Relaxed structures from a DFT study of the aqueous cleavage of the Si-O bond of SiH2(OH)-OSiH3 (a cluster model of hydrogen silsesquioxane) by HF2⁻; 3 further explicit waters

They can include metastable forms and fragments. Learned potentials proposed many of the starting structures.

The reactants' complex (2 F, 13 H, 5 O and 2 Si atoms, charge -1, singlet), relaxed in B3LYP-D4 in a continuum of water:
22
pbc="F F F"
O -1.469 -1.556 0.371
Si 0.03 -2.206 0.213
O 1.09 -1.111 -0.425
Si 1.632 -0.558 -1.893
F -1.91 0.037 2.385
F -0.544 1.851 2.118
O -0.668 2.57 -0.473
O 1.916 0.719 1.728
O -2.008 0.416 -1.659
H 1.056 1.159 1.9
H 0.572 -2.597 1.53
H -0.1 -3.339 -0.724
H 0.844 -1.182 -2.981
H 3.062 -0.921 -2.032
H 1.487 0.913 -1.926
H -1.898 -0.299 -1.004
H 0.247 2.544 -0.793
H -0.604 2.337 0.483
H -1.255 0.924 2.267
H 1.716 0.086 1.016
H -1.537 1.181 -1.257
H -1.658 -0.967 1.152

The products' complex (2 F, 13 H, 5 O and 2 Si atoms, charge -1, singlet), relaxed in B3LYP-D4 in a continuum of water:
22
pbc="F F F"
O -0.126 -0.662 0.919
Si 0.754 -1.974 0.328
O 1.058 1.654 1.243
Si 2.671 1.816 0.928
F -0.704 -2.661 -0.453
F 2.183 -1.339 1.082
O -2.502 0.234 -0.211
O -1.091 2.678 -0.303
O -2.295 -1.54 -2.279
H -1.635 1.862 -0.308
H 0.836 -3.204 1.156
H 1.379 -1.863 -1.015
H 3.044 1.231 -0.384
H 2.93 3.277 0.894
H 3.515 1.212 1.989
H -1.777 -1.198 -3.024
H 0.646 0.741 1.163
H -3.36 0.146 0.231
H -2.554 -0.329 -1.023
H -0.302 2.426 0.22
H -1.646 -2.016 -1.71
H -1.025 -0.492 0.556

An intermediate (2 F, 13 H, 5 O and 2 Si atoms, charge -1, singlet), relaxed in B3LYP-D4 in a continuum of water:
22
pbc="F F F"
O 0.757 -1.591 0.976
Si 0.513 -2.153 -0.612
O 0.173 -0.477 -1.155
Si 1.174 0.733 -1.612
F 0.814 -3.809 -0.068
F 2.074 2.331 1.957
O 0.238 0.773 2.12
O -2.423 0.195 -1.046
O -2.076 1.795 1.125
H -2.939 -0.603 -0.856
H 1.702 -2.259 -1.504
H -0.852 -2.566 -1.03
H 2.47 0.683 -0.886
H 0.521 2.038 -1.333
H 1.47 0.67 -3.069
H -1.94 2.69 0.78
H 1.299 1.668 2
H -0.599 1.145 1.736
H 0.41 -0.091 1.657
H -1.479 -0.115 -1.113
H -2.269 1.238 0.326
H 0.965 -2.296 1.606
